Relaxed point defects in Zn4O3S (I-42m)

Each is one defect in a periodic cell, named by the atoms that it adds and removes. Nearby atoms may have rearranged, and its site needn't be the most stable one. Unless it was free, the lattice is the bulk crystal's, which may come from another functional.

One O vacancy (O23S8Zn32, charge +2), loosely relaxed in r2SCAN:
63
Lattice="-9.5651 0 0 0 -9.5651 0 -4.7825 -4.7825 9.3785" pbc="T T T"
S -7.245 -7.15 0.09
S -2.304 -7.2 0.102
Zn -8.166 -8.937 0.993
Zn -1.389 -5.406 1.005
Zn -8.466 -3.671 1.249
Zn -3.806 -3.679 1.239
Zn -5.76 -1.104 1.24
Zn -1.104 -1.107 1.249
Zn -3.756 -8.485 1.288
Zn -5.816 -5.855 1.292
O -2.472 -9.652 2.311
O -7.093 -4.684 2.315
O -9.565 -2.387 2.318
O -4.783 -2.39 2.345
O -7.078 -9.644 2.379
O -4.785 -7.17 2.373
O -2.481 -4.693 2.38
Zn -3.49 -10.98 3.447
Zn -8.253 -10.921 3.404
Zn -6.063 -8.277 3.444
Zn -3.499 -6.067 3.441
Zn -10.873 -3.421 3.407
Zn -6.071 -3.363 3.454
Zn -11.326 -8.567 3.694
Zn -7.799 -5.782 3.692
S -9.543 -9.481 4.595
S -9.59 -4.861 4.601
O -11.909 -11.951 4.712
O -7.217 -11.954 4.715
S -4.753 -9.601 4.72
O -7.098 -7.192 4.74
O -2.468 -7.157 4.737
S -4.806 -4.743 4.72
Zn -10.823 -10.856 5.953
Zn -6.121 -10.901 5.986
Zn -3.491 -8.274 6.048
Zn -8.251 -8.232 5.987
Zn -10.887 -6.113 5.987
Zn -6.072 -6.067 6.044
Zn -8.296 -3.492 5.957
Zn -3.442 -3.435 5.98
O -9.556 -11.952 7.033
O -4.778 -11.949 7.043
O -11.934 -9.59 7.038
O -7.201 -9.585 7.029
O -9.567 -7.172 7.025
O -4.785 -7.173 7.032
O -11.937 -4.759 7.028
O -7.195 -4.761 7.044
Zn -5.887 -8.465 8.021
Zn -13.248 -5.887 8.021
Zn -5.838 -13.272 8.078
Zn -10.657 -13.224 8.108
Zn -8.457 -10.699 8.123
Zn -13.284 -10.638 8.087
Zn -10.615 -8.517 8.086
Zn -8.516 -5.842 8.089
O -4.766 -9.488 9.328
S -11.921 -7.151 9.347
O -4.798 -4.858 9.328
O -9.567 -14.306 9.354
O -9.561 -9.612 9.355
S -7.207 -7.199 9.35

One S vacancy (O24S7Zn32, charge +2), relaxed in r2SCAN:
63
Lattice="-9.5651 0 0 0 -9.5651 0 -4.7825 -4.7825 9.3785" pbc="T T T"
S -2.37 -7.182 0.012
O -4.782 -4.785 0.018
S -7.18 -2.373 0.011
Zn -8.496 -8.49 1.224
Zn -1.072 -1.075 1.225
Zn -3.714 -8.494 1.271
Zn -5.851 -5.851 1.296
Zn -1.058 -5.833 1.274
Zn -8.495 -3.715 1.271
Zn -3.715 -3.714 1.293
Zn -5.836 -1.057 1.275
O -2.34 -9.58 2.371
O -7.222 -9.545 2.371
O -9.549 -7.223 2.369
O -4.779 -7.185 2.351
O -7.185 -4.777 2.35
O -2.378 -4.783 2.351
O -4.79 -2.382 2.351
O -9.581 -2.34 2.373
Zn -8.118 -11.008 3.24
Zn -11.01 -8.119 3.24
Zn -3.464 -10.895 3.406
Zn -6.095 -8.247 3.412
Zn -8.243 -6.102 3.406
Zn -3.463 -6.104 3.402
Zn -10.888 -3.468 3.414
Zn -6.104 -3.467 3.409
O -11.905 -11.907 4.693
O -7.218 -11.908 4.675
S -4.775 -9.567 4.686
O -11.907 -7.219 4.674
O -7.22 -7.224 4.689
S -9.557 -4.781 4.685
S -4.778 -4.783 4.682
Zn -6.096 -10.886 5.958
Zn -3.463 -8.234 5.958
Zn -10.884 -6.096 5.956
Zn -6.101 -6.1 5.957
Zn -8.234 -3.463 5.962
Zn -3.462 -3.46 5.961
Zn -11.011 -11.012 6.136
Zn -8.122 -8.123 6.124
O -9.542 -11.904 6.997
O -4.778 -11.947 7.015
O -7.225 -9.583 6.992
O -11.907 -9.545 6.997
O -9.58 -7.224 6.993
O -4.784 -7.178 7.016
O -11.948 -4.78 7.013
O -7.18 -4.788 7.018
Zn -10.634 -13.291 8.091
Zn -5.849 -13.28 8.08
Zn -13.288 -10.636 8.093
Zn -8.49 -10.637 8.146
Zn -10.634 -8.494 8.143
Zn -5.843 -8.501 8.086
Zn -13.277 -5.851 8.081
Zn -8.499 -5.848 8.092
S -11.939 -11.942 9.36
O -4.777 -9.56 9.368
S -7.188 -7.194 9.357
O -9.559 -4.779 9.369
O -4.783 -4.785 9.353

One Zn vacancy (O24S8Zn31, charge -2), relaxed in r2SCAN:
63
Lattice="-9.5651 0 0 0 -9.5651 0 -4.7825 -4.7825 9.3785" pbc="T T T"
S -2.403 -2.406 0.023
S -7.362 -7.372 0.229
Zn -5.935 -5.935 1.204
Zn -0.981 -0.98 1.239
Zn -3.703 -8.487 1.268
Zn -1.076 -5.821 1.267
Zn -8.488 -3.7 1.266
Zn -3.746 -3.741 1.268
Zn -5.826 -1.068 1.27
O -2.379 -9.556 2.329
O -4.762 -7.164 2.336
O -7.161 -4.756 2.333
O -9.563 -2.381 2.329
O -2.428 -4.755 2.351
O -4.76 -2.424 2.352
O -6.97 -9.725 2.481
O -9.737 -6.97 2.476
Zn -8.261 -6.125 3.349
Zn -8.214 -10.858 3.372
Zn -3.452 -10.879 3.386
Zn -6.121 -8.26 3.369
Zn -10.857 -8.215 3.377
Zn -3.454 -6.114 3.418
Zn -10.881 -3.457 3.39
Zn -6.113 -3.453 3.422
O -7.176 -11.962 4.726
S -9.578 -9.579 4.683
S -4.733 -9.547 4.698
O -11.964 -7.174 4.727
O -7.169 -7.161 4.668
S -4.777 -4.778 4.702
S -9.54 -4.736 4.695
O -2.386 -2.386 4.677
Zn -6.077 -10.868 5.948
Zn -8.243 -8.236 5.93
Zn -10.869 -6.071 5.944
Zn -10.894 -10.889 5.973
Zn -3.429 -8.269 6.005
Zn -6.107 -6.101 5.975
Zn -8.272 -3.425 6.006
Zn -3.451 -3.446 5.978
O -4.761 -11.924 7.02
O -7.183 -9.557 7.011
O -9.558 -7.176 7.014
O -4.784 -7.2 7.003
O -11.933 -4.763 7.015
O -7.205 -4.781 7.005
O -9.613 -11.946 7.081
O -11.95 -9.61 7.083
Zn -5.838 -13.263 8.075
Zn -8.501 -10.627 8.086
Zn -10.626 -8.499 8.086
Zn -5.854 -8.485 8.085
Zn -8.482 -5.856 8.091
Zn -13.265 -5.84 8.076
Zn -10.733 -13.213 8.216
Zn -13.207 -10.733 8.224
O -4.889 -4.889 9.182
S -7.174 -11.935 9.346
S -11.934 -7.173 9.347
O -9.597 -9.598 9.371
O -4.78 -9.541 9.357
O -9.541 -4.78 9.357

One Zn vacancy (O24S8Zn31, charge -1, atomic moments summing to 0.8 μB), relaxed in r2SCAN:
63
Lattice="-9.5651 0 0 0 -9.5651 0 -4.7825 -4.7825 9.3785" pbc="T T T"
O -4.833 -4.834 0.003
S -2.39 -2.395 0.018
S -7.38 -7.377 0.223
Zn -5.936 -5.927 1.249
Zn -0.979 -0.981 1.25
Zn -3.703 -8.489 1.268
Zn -1.087 -5.808 1.263
Zn -8.488 -3.695 1.264
Zn -3.75 -3.74 1.264
Zn -5.824 -1.067 1.275
O -2.362 -9.545 2.324
O -4.773 -7.169 2.334
O -7.161 -4.752 2.34
O -2.428 -4.756 2.346
O -9.56 -2.374 2.325
O -4.755 -2.419 2.344
O -6.98 -9.697 2.465
O -9.689 -6.956 2.458
Zn -8.213 -10.851 3.369
Zn -3.443 -10.873 3.377
Zn -6.112 -8.258 3.393
Zn -10.833 -8.21 3.37
Zn -8.239 -6.096 3.389
Zn -3.46 -6.115 3.417
Zn -10.882 -3.45 3.383
Zn -6.106 -3.437 3.427
O -7.187 -11.959 4.723
S -9.571 -9.575 4.682
S -4.732 -9.557 4.699
O -11.954 -7.186 4.707
O -7.166 -7.16 4.681
S -4.781 -4.78 4.698
S -9.563 -4.744 4.699
O -2.384 -2.385 4.669
Zn -6.086 -10.87 5.948
Zn -8.24 -8.239 5.938
Zn -10.892 -10.887 5.957
Zn -3.426 -8.275 5.997
Zn -10.879 -6.094 5.954
Zn -6.101 -6.102 5.98
Zn -8.277 -3.431 5.999
Zn -3.45 -3.446 5.961
O -4.764 -11.934 7.015
O -7.188 -9.562 7.022
O -9.559 -7.183 7.023
O -4.775 -7.2 7.009
O -11.942 -4.77 7.014
O -7.203 -4.777 7.01
O -9.634 -11.958 7.089
O -11.951 -9.625 7.088
Zn -5.845 -13.256 8.064
Zn -8.503 -10.637 8.089
Zn -10.632 -8.502 8.088
Zn -5.852 -8.493 8.081
Zn -13.26 -5.854 8.073
Zn -8.489 -5.854 8.089
Zn -10.733 -13.247 8.195
Zn -13.236 -10.723 8.197
O -4.873 -4.871 9.192
S -7.171 -11.94 9.354
O -4.777 -9.545 9.359
S -11.932 -7.171 9.354
O -9.548 -4.776 9.357

One interstitial O atom (O25S8Zn32, charge -2), loosely relaxed in r2SCAN:
65
Lattice="-9.5651 0 0 0 -9.5651 0 -4.7825 -4.7825 9.3785" pbc="T T T"
S -7.174 -7.177 0.014
O -4.731 -4.731 0.028
O -0.058 -0.059 0.031
Zn -8.536 -8.536 1.256
Zn -3.727 -8.451 1.26
Zn -1.047 -5.895 1.261
Zn -5.816 -5.816 1.26
Zn -8.451 -3.728 1.259
Zn -3.582 -3.578 1.316
Zn -1.208 -1.205 1.325
Zn -5.895 -1.047 1.265
O -7.172 -9.503 2.337
O -2.387 -9.332 2.326
O -9.505 -7.173 2.336
O -4.841 -7.177 2.339
O -2.386 -5.008 2.322
O -7.174 -4.838 2.341
O -9.339 -2.392 2.325
O -5.012 -2.39 2.323
O -2.397 -2.393 2.307
Zn -8.191 -10.86 3.401
Zn -3.442 -10.909 3.435
Zn -10.852 -8.195 3.407
Zn -6.11 -8.242 3.432
Zn -3.482 -6.155 3.398
Zn -8.242 -6.111 3.429
Zn -6.146 -3.49 3.407
Zn -10.908 -3.446 3.426
O -7.172 -11.958 4.707
S -9.546 -9.552 4.696
S -4.758 -9.587 4.683
O -11.954 -7.175 4.706
O -7.178 -7.178 4.715
S -9.587 -4.759 4.681
S -4.793 -4.803 4.701
O -11.952 -11.956 4.96
Zn -6.063 -10.941 5.955
Zn -10.846 -10.849 6.028
Zn -3.403 -8.28 5.959
Zn -8.237 -8.237 6.016
Zn -10.94 -6.063 5.953
Zn -6.117 -6.118 6.013
Zn -3.489 -3.491 6.033
Zn -8.281 -3.404 5.958
O -7.148 -9.625 6.971
O -4.722 -7.197 6.973
O -9.62 -7.143 6.969
O -7.2 -4.727 6.97
O -4.804 -11.979 7.089
O -9.535 -11.928 7.091
O -11.927 -9.538 7.089
O -11.98 -4.809 7.09
Zn -5.776 -8.575 8.005
Zn -8.574 -5.776 8.012
Zn -10.656 -13.254 8.082
Zn -5.88 -13.336 8.119
Zn -13.251 -10.656 8.085
Zn -8.457 -10.583 8.129
Zn -10.578 -8.459 8.12
Zn -13.33 -5.886 8.13
S -7.169 -7.178 8.967
S -7.167 -11.958 9.329
S -11.952 -7.174 9.331
O -9.587 -14.325 9.358
O -14.324 -9.586 9.356

One interstitial O atom (O25S8Zn32, charge -1, atomic moments summing to 0.8 μB), relaxed in r2SCAN:
65
Lattice="-9.5651 0 0 0 -9.5651 0 -4.7825 -4.7825 9.3785" pbc="T T T"
O -4.801 -9.544 0.001
S -7.169 -7.174 0.011
O -9.543 -4.8 -0.001
O -4.751 -4.753 0.02
O -0.029 -0.033 0.015
Zn -8.511 -8.512 1.269
Zn -3.715 -8.441 1.261
Zn -1.06 -5.9 1.262
Zn -5.833 -5.833 1.278
Zn -8.44 -3.714 1.261
Zn -5.9 -1.061 1.264
Zn -3.686 -3.685 1.361
Zn -1.095 -1.094 1.36
O -2.394 -2.391 2.165
O -7.174 -9.525 2.341
O -2.375 -9.352 2.338
O -9.527 -7.177 2.34
O -4.823 -7.177 2.345
O -2.398 -4.99 2.341
O -7.173 -4.819 2.346
O -9.358 -2.381 2.339
O -4.995 -2.404 2.342
Zn -8.183 -10.866 3.432
Zn -3.459 -10.889 3.366
Zn -10.857 -8.19 3.438
Zn -6.109 -8.247 3.419
Zn -3.476 -6.175 3.431
Zn -8.246 -6.109 3.412
Zn -10.892 -3.456 3.364
Zn -6.165 -3.484 3.443
O -7.176 -11.955 4.748
S -9.554 -9.561 4.701
S -4.767 -9.589 4.673
O -11.952 -7.18 4.745
O -7.173 -7.17 4.694
S -9.588 -4.766 4.668
S -4.78 -4.792 4.695
O -11.959 -11.963 4.795
Zn -10.883 -10.884 5.974
Zn -6.077 -10.902 5.984
Zn -3.443 -8.279 5.974
Zn -8.233 -8.233 5.977
Zn -10.9 -6.076 5.977
Zn -6.105 -6.104 5.974
Zn -3.466 -3.467 5.988
Zn -8.281 -3.444 5.973
O -7.154 -9.566 7.011
O -9.563 -7.152 7.008
O -4.772 -7.19 7.005
O -7.197 -4.777 7.004
O -4.781 -11.969 7.061
O -9.564 -11.936 7.057
O -11.939 -9.567 7.054
O -11.968 -4.785 7.059
Zn -10.648 -13.261 8.092
Zn -5.862 -13.317 8.093
Zn -13.258 -10.65 8.097
Zn -8.489 -10.596 8.096
Zn -5.788 -8.552 8.064
Zn -10.591 -8.492 8.088
Zn -13.308 -5.864 8.099
Zn -8.552 -5.793 8.072
S -7.168 -7.172 9.158
S -7.171 -11.954 9.307
S -11.947 -7.178 9.307

One interstitial S atom (O24S9Zn32, charge -2), loosely relaxed in r2SCAN:
65
Lattice="-9.5651 0 0 0 -9.5651 0 -4.7825 -4.7825 9.3785" pbc="T T T"
S -7.157 -7.192 0.027
S -2.374 -7.195 0.025
S -7.162 -2.411 0.022
O -4.805 -9.547 0.1
O -9.52 -4.832 0.108
Zn -8.472 -8.495 1.274
Zn -5.854 -5.89 1.287
Zn -5.866 -1.128 1.344
Zn -3.662 -8.486 1.351
Zn -1.114 -5.878 1.362
Zn -3.896 -3.963 1.409
Zn -8.475 -3.669 1.36
S -2.237 -2.545 1.398
Zn -0.841 -0.89 1.406
O -7.138 -9.509 2.34
O -9.501 -7.183 2.349
O -7.167 -4.846 2.349
O -2.253 -9.373 2.409
O -4.839 -7.217 2.354
O -4.979 -2.537 2.398
O -2.542 -5.099 2.451
O -9.256 -2.24 2.451
Zn -3.339 -11.027 3.196
Zn -10.915 -3.428 3.283
Zn -8.213 -6.138 3.449
Zn -8.102 -10.745 3.543
Zn -6.086 -8.273 3.482
Zn -10.755 -8.188 3.509
Zn -3.596 -6.253 3.548
Zn -6.17 -3.587 3.506
S -4.663 -9.688 4.546
S -9.613 -4.74 4.583
O -11.932 -11.976 4.732
O -7.132 -11.962 4.706
O -11.936 -7.214 4.709
O -7.152 -7.193 4.675
S -4.853 -4.874 4.848
S -9.465 -9.489 4.859
Zn -5.946 -10.984 5.903
Zn -10.877 -10.899 5.946
Zn -3.347 -8.411 5.892
Zn -10.985 -6.003 5.895
Zn -8.353 -3.345 5.881
Zn -3.441 -3.463 5.953
Zn -8.151 -8.159 6.188
Zn -6.172 -6.176 6.16
O -7.023 -9.817 6.996
O -4.509 -7.345 6.984
O -9.807 -7.05 7
O -7.315 -4.52 6.981
O -9.613 -11.951 7.065
O -4.703 -11.983 7.075
O -11.925 -9.649 7.076
O -11.966 -4.743 7.067
Zn -5.636 -8.713 8.024
S -7.133 -7.138 8.01
Zn -8.708 -5.641 7.999
Zn -10.649 -13.272 8.13
Zn -5.895 -13.274 8.058
Zn -8.428 -10.678 8.07
Zn -10.642 -8.468 8.071
Zn -13.255 -5.928 8.066
Zn -13.244 -10.671 8.151
O -9.581 -9.62 9.314
O -4.748 -4.772 9.31

One interstitial S atom (O24S9Zn32, charge -1, atomic moments summing to 0.7 μB), loosely relaxed in r2SCAN:
65
Lattice="-9.5651 0 0 0 -9.5651 0 -4.7825 -4.7825 9.3785" pbc="T T T"
S -7.155 -7.197 0.024
S -2.369 -7.186 0.024
S -7.165 -2.409 0.023
O -4.799 -9.548 0.065
O -9.519 -4.823 0.07
S -2.208 -2.582 1.17
Zn -8.46 -8.484 1.289
Zn -3.675 -8.488 1.328
Zn -5.871 -5.896 1.294
Zn -1.089 -5.867 1.349
Zn -5.864 -1.097 1.33
Zn -8.474 -3.691 1.354
Zn -3.914 -3.95 1.459
Zn -0.834 -0.891 1.459
O -7.136 -9.51 2.359
O -2.295 -9.431 2.401
O -9.51 -7.18 2.362
O -4.833 -7.217 2.358
O -7.173 -4.846 2.368
O -4.93 -2.483 2.403
O -2.485 -5.023 2.471
O -9.324 -2.301 2.479
Zn -3.372 -10.985 3.223
Zn -10.894 -3.463 3.279
Zn -8.116 -10.775 3.523
Zn -6.098 -8.251 3.508
Zn -10.789 -8.203 3.488
Zn -3.568 -6.237 3.52
Zn -8.217 -6.144 3.486
Zn -6.157 -3.562 3.49
S -4.691 -9.664 4.594
S -9.6 -4.754 4.633
O -7.134 -11.963 4.704
O -11.943 -7.215 4.703
O -11.933 -2.418 4.66
S -9.487 -9.51 4.812
O -7.158 -7.191 4.762
S -4.831 -4.857 4.801
Zn -5.978 -10.978 5.923
Zn -10.879 -10.915 5.923
Zn -3.358 -8.384 5.91
Zn -10.975 -6.035 5.91
Zn -3.435 -3.464 5.929
Zn -8.324 -3.36 5.899
Zn -8.182 -8.2 6.187
Zn -6.14 -6.148 6.164
O -7.066 -9.763 6.992
O -4.571 -7.29 6.964
O -9.752 -7.102 6.987
O -7.259 -4.578 6.969
O -4.708 -11.987 7.063
O -9.601 -11.949 7.055
O -11.925 -9.649 7.06
O -11.964 -4.75 7.052
Zn -8.718 -5.635 7.945
Zn -5.627 -8.716 7.964
Zn -10.655 -13.263 8.112
Zn -5.866 -13.282 8.082
Zn -13.233 -10.684 8.144
Zn -8.45 -10.67 8.085
Zn -10.644 -8.492 8.084
Zn -13.254 -5.907 8.072
S -7.136 -7.12 8.216
O -9.578 -9.611 9.348
O -14.308 -4.783 9.347

One interstitial Zn atom (O24S8Zn33, charge +2), relaxed in r2SCAN:
65
Lattice="-9.5651 0 0 0 -9.5651 0 -4.7825 -4.7825 9.3785" pbc="T T T"
S -2.389 -7.174 0.006
O -4.685 -4.787 0
O -0.009 0.001 -0.001
Zn -8.431 -8.554 1.26
Zn -3.736 -8.517 1.311
Zn -5.845 -5.855 1.295
Zn -8.511 -3.709 1.295
Zn -1.053 -1.053 1.299
Zn -5.909 -1.019 1.256
Zn -0.845 -6.049 1.446
Zn -3.93 -3.53 1.431
O -2.387 -4.781 2.174
O -2.388 -9.566 2.345
O -4.795 -7.193 2.339
O -7.178 -4.785 2.334
O -9.565 -2.376 2.335
O -7.17 -9.57 2.381
O -9.46 -7.318 2.44
O -4.887 -2.264 2.428
Zn -3.44 -6.134 3.35
Zn -8.249 -10.891 3.433
Zn -6.101 -8.255 3.442
Zn -8.165 -6.134 3.449
Zn -10.906 -3.442 3.359
Zn -6.183 -3.444 3.445
Zn -3.498 -10.805 3.468
Zn -10.853 -8.342 3.481
O -2.36 -7.168 4.63
S -9.597 -4.817 4.593
S -4.742 -4.752 4.582
O -2.419 -2.398 4.629
O -7.201 -11.954 4.741
O -7.144 -7.185 4.749
S -9.524 -9.604 4.792
S -4.814 -9.535 4.789
Zn -10.965 -10.913 5.932
Zn -3.379 -8.218 5.932
Zn -10.882 -6.099 5.943
Zn -6.068 -6.011 5.899
Zn -8.276 -3.545 5.908
Zn -3.468 -3.463 5.936
Zn -6.127 -10.912 6.02
Zn -8.224 -8.221 6.028
O -9.666 -12.089 6.949
O -4.674 -7.033 6.937
O -4.775 -11.971 7.039
O -11.959 -9.568 7.043
O -9.571 -7.157 7.041
O -11.961 -4.781 6.993
O -7.175 -4.785 7.031
O -7.172 -9.568 7.203
Zn -5.633 -8.303 7.923
Zn -8.716 -10.828 7.958
Zn -10.697 -13.339 8.119
Zn -5.831 -13.3 8.068
Zn -13.292 -10.639 8.09
Zn -10.625 -8.497 8.083
Zn -13.219 -5.796 8.122
Zn -8.515 -5.838 8.076
S -11.956 -11.933 9.377
Zn -7.158 -9.572 9.377
O -4.894 -9.565 9.377
S -11.959 -7.204 9.377
S -7.174 -7.19 9.372
O -9.555 -4.784 9.377

O in place of one Zn atom (O25S8Zn31, charge -2), loosely relaxed in r2SCAN:
64
Lattice="-9.5651 0 0 0 -9.5651 0 -4.7825 -4.7825 9.3785" pbc="T T T"
O -0.053 -4.763 -0.001
S -2.345 -2.346 0.015
O -4.766 -0.051 0.001
S -7.115 -7.12 0.191
Zn -1.204 -5.815 1.233
Zn -3.68 -3.677 1.235
Zn -5.816 -1.201 1.237
Zn -0.936 -0.93 1.239
Zn -3.699 -8.493 1.262
Zn -5.718 -5.711 1.313
Zn -8.497 -3.692 1.259
O -7.586 -7.579 1.666
O -2.397 -9.583 2.317
O -4.716 -7.133 2.31
O -7.135 -4.705 2.31
O -9.59 -2.395 2.315
O -2.477 -4.736 2.354
O -4.74 -2.477 2.355
O -6.887 -10.012 2.574
O -10.014 -6.886 2.572
Zn -6.247 -8.284 3.166
Zn -8.29 -6.23 3.166
Zn -8.264 -10.955 3.429
Zn -3.489 -10.884 3.39
Zn -10.951 -8.262 3.43
Zn -10.888 -3.486 3.392
Zn -3.418 -6.132 3.45
Zn -6.13 -3.418 3.455
S -4.773 -9.499 4.647
O -7.199 -7.189 4.6
S -9.614 -9.614 4.685
S -9.509 -4.767 4.652
S -4.789 -4.79 4.699
O -2.415 -2.411 4.659
O -7.196 -12 4.805
O -11.997 -7.192 4.804
Zn -6.069 -10.847 5.915
Zn -8.246 -8.241 5.866
Zn -10.85 -6.066 5.919
Zn -6.146 -6.143 5.896
Zn -10.937 -10.934 5.96
Zn -3.48 -8.306 6.028
Zn -8.312 -3.48 6.03
Zn -3.465 -3.459 5.966
O -4.76 -11.923 7.016
O -7.191 -9.546 6.985
O -9.546 -7.184 6.988
O -4.821 -7.194 7
O -11.934 -4.761 7.018
O -7.199 -4.82 7
O -9.674 -11.982 7.096
O -11.984 -9.67 7.094
Zn -5.841 -13.299 8.04
Zn -8.515 -10.629 8.022
Zn -10.633 -8.51 8.02
Zn -5.891 -8.479 8.071
Zn -8.479 -5.888 8.076
Zn -13.306 -5.843 8.05
Zn -10.705 -13.328 8.208
Zn -13.323 -10.702 8.212
O -4.806 -4.799 9.211
S -7.21 -11.967 9.273
O -9.513 -9.509 9.299
S -11.966 -7.205 9.275

O in place of one Zn atom (O25S8Zn31, charge -4), loosely relaxed in r2SCAN:
64
Lattice="-9.5651 0 0 0 -9.5651 0 -4.7825 -4.7825 9.3785" pbc="T T T"
S -2.288 -2.29 0.127
S -7.371 -7.379 0.292
Zn -5.878 -5.883 1.114
Zn -3.723 -8.381 1.171
Zn -1.171 -5.774 1.152
Zn -8.38 -3.718 1.185
Zn -3.725 -3.723 1.151
Zn -5.782 -1.16 1.18
Zn -0.784 -0.789 1.383
O -2.57 -9.434 2.274
O -4.752 -7.092 2.29
O -7.085 -4.755 2.289
O -2.472 -4.747 2.294
O -9.442 -2.563 2.281
O -4.748 -2.475 2.299
O -6.789 -9.833 2.476
O -9.85 -6.779 2.456
O -9.564 -9.546 2.906
Zn -8.27 -6.095 3.241
Zn -3.467 -10.842 3.27
Zn -6.08 -8.267 3.269
Zn -10.838 -3.477 3.277
Zn -8.247 -10.77 3.396
Zn -10.796 -8.231 3.364
Zn -3.379 -6.148 3.385
Zn -6.14 -3.39 3.395
O -7.119 -7.112 4.547
S -4.77 -4.782 4.602
S -9.52 -4.729 4.649
O -2.425 -2.428 4.552
O -7.189 -11.905 4.735
S -4.712 -9.532 4.656
O -11.894 -7.202 4.734
S -9.5 -9.63 5.645
Zn -6.047 -10.799 5.944
Zn -6.063 -6.06 5.91
Zn -10.797 -6.05 5.936
Zn -3.486 -3.486 5.901
Zn -11.094 -11.096 6.011
Zn -3.417 -8.3 5.987
Zn -8.024 -8.031 5.986
Zn -8.308 -3.414 5.987
O -4.747 -7.147 6.937
O -7.157 -4.755 6.941
O -4.748 -11.946 6.967
O -6.945 -9.4 7.038
O -9.416 -6.983 7.032
O -11.957 -4.768 6.954
O -9.733 -12.141 7.09
O -12.099 -9.709 7.086
Zn -8.579 -10.525 7.761
Zn -10.516 -8.578 7.78
Zn -5.844 -13.235 8.052
Zn -13.234 -5.847 8.057
Zn -10.811 -13.29 8.249
Zn -5.752 -8.349 8.163
Zn -8.356 -5.775 8.157
Zn -13.256 -10.798 8.252
O -4.88 -4.881 9.084
S -7.262 -11.836 9.151
S -11.836 -7.252 9.169
O -9.566 -9.573 9.266
O -14.316 -9.543 9.34
O -9.542 -4.77 9.34

O in place of one Zn atom (O25S8Zn31, charge -1, atomic moments summing to 0.8 μB), loosely relaxed in r2SCAN:
64
Lattice="-9.5651 0 0 0 -9.5651 0 -4.7825 -4.7825 9.3785" pbc="T T T"
O -0.055 -4.76 0.004
S -2.361 -2.356 0.023
O -4.766 -0.042 0.006
S -7.173 -7.17 0.168
Zn -1.198 -5.814 1.241
Zn -3.695 -3.689 1.243
Zn -5.819 -1.184 1.245
Zn -0.943 -0.934 1.236
Zn -3.686 -8.498 1.259
Zn -5.72 -5.727 1.342
Zn -8.506 -3.683 1.254
O -7.547 -7.565 1.655
O -2.389 -9.576 2.323
O -4.725 -7.141 2.31
O -7.15 -4.736 2.304
O -9.58 -2.384 2.319
O -2.47 -4.744 2.355
O -4.757 -2.468 2.355
O -6.909 -9.914 2.543
O -9.941 -6.922 2.53
Zn -8.287 -6.191 3.223
Zn -6.174 -8.26 3.25
Zn -8.257 -10.922 3.411
Zn -3.477 -10.888 3.384
Zn -10.935 -8.255 3.427
Zn -10.888 -3.47 3.384
Zn -3.423 -6.124 3.455
Zn -6.131 -3.434 3.453
O -7.197 -7.18 4.608
S -9.536 -4.781 4.642
S -9.604 -9.602 4.683
S -4.772 -9.53 4.653
S -4.798 -4.798 4.703
O -2.412 -2.411 4.655
O -7.203 -11.987 4.769
O -11.993 -7.198 4.787
Zn -10.931 -10.927 5.945
Zn -6.083 -10.857 5.925
Zn -8.252 -8.24 5.879
Zn -10.864 -6.075 5.931
Zn -6.146 -6.143 5.924
Zn -3.477 -8.307 6.021
Zn -8.303 -3.48 5.999
Zn -3.467 -3.459 5.954
O -4.764 -11.932 7.014
O -7.195 -9.551 6.987
O -9.555 -7.184 6.993
O -4.814 -7.204 7.001
O -11.935 -4.751 7.025
O -7.214 -4.813 6.996
O -9.666 -11.989 7.077
O -11.989 -9.678 7.094
Zn -5.853 -13.305 8.04
Zn -8.512 -10.64 8.022
Zn -10.637 -8.515 8.023
Zn -5.898 -8.48 8.073
Zn -13.303 -5.852 8.054
Zn -8.485 -5.888 8.079
Zn -10.662 -13.338 8.176
Zn -13.36 -10.677 8.186
O -4.806 -4.801 9.211
S -7.203 -11.963 9.286
O -9.541 -9.546 9.314
S -11.957 -7.202 9.292

O in place of one Zn atom (O25S8Zn31, charge -3, atomic moments summing to 0.8 μB), loosely relaxed in r2SCAN:
64
Lattice="-9.5651 0 0 0 -9.5651 0 -4.7825 -4.7825 9.3785" pbc="T T T"
S -2.369 -2.375 0.032
S -7.367 -7.373 0.228
Zn -3.727 -8.463 1.243
Zn -5.926 -5.929 1.196
Zn -1.105 -5.731 1.194
Zn -8.46 -3.73 1.239
Zn -3.73 -3.733 1.233
Zn -5.727 -1.106 1.197
Zn -0.927 -0.93 1.239
O -2.514 -9.529 2.321
O -9.342 -9.348 2.313
O -4.745 -7.122 2.321
O -7.118 -4.746 2.319
O -2.453 -4.737 2.328
O -9.531 -2.521 2.318
O -4.736 -2.458 2.328
O -6.688 -9.804 2.539
O -9.814 -6.692 2.544
Zn -8.224 -10.753 3.228
Zn -10.748 -8.231 3.237
Zn -3.481 -10.869 3.369
Zn -6.042 -8.245 3.386
Zn -8.239 -6.056 3.371
Zn -3.391 -6.125 3.407
Zn -10.862 -3.492 3.374
Zn -6.122 -3.394 3.411
O -7.151 -7.154 4.643
O -2.393 -2.399 4.647
O -7.188 -11.907 4.699
O -11.906 -7.19 4.701
S -4.773 -4.777 4.655
S -9.585 -9.595 4.814
S -4.687 -9.538 4.754
S -9.525 -4.7 4.753
Zn -6.085 -10.838 5.927
Zn -8.208 -8.21 5.924
Zn -10.836 -6.087 5.928
Zn -6.085 -6.084 5.95
Zn -3.457 -3.459 5.939
Zn -10.939 -10.94 5.982
Zn -3.36 -8.267 5.991
Zn -8.265 -3.36 5.991
O -4.758 -7.2 6.946
O -7.199 -4.76 6.947
O -4.752 -11.916 6.979
O -7.158 -9.523 7.024
O -9.519 -7.161 7.025
O -11.916 -4.757 6.979
O -9.617 -11.933 7.1
O -11.931 -9.618 7.099
Zn -5.849 -13.234 8.011
Zn -13.231 -5.857 8.012
Zn -8.488 -10.606 8.061
Zn -10.604 -8.49 8.064
Zn -5.829 -8.427 8.07
Zn -8.421 -5.834 8.071
Zn -10.744 -13.214 8.196
Zn -13.206 -10.749 8.194
O -4.94 -4.946 9.007
S -7.165 -11.924 9.32
O -9.59 -9.594 9.35
O -4.753 -9.528 9.287
S -11.918 -7.169 9.319
O -9.52 -4.759 9.289
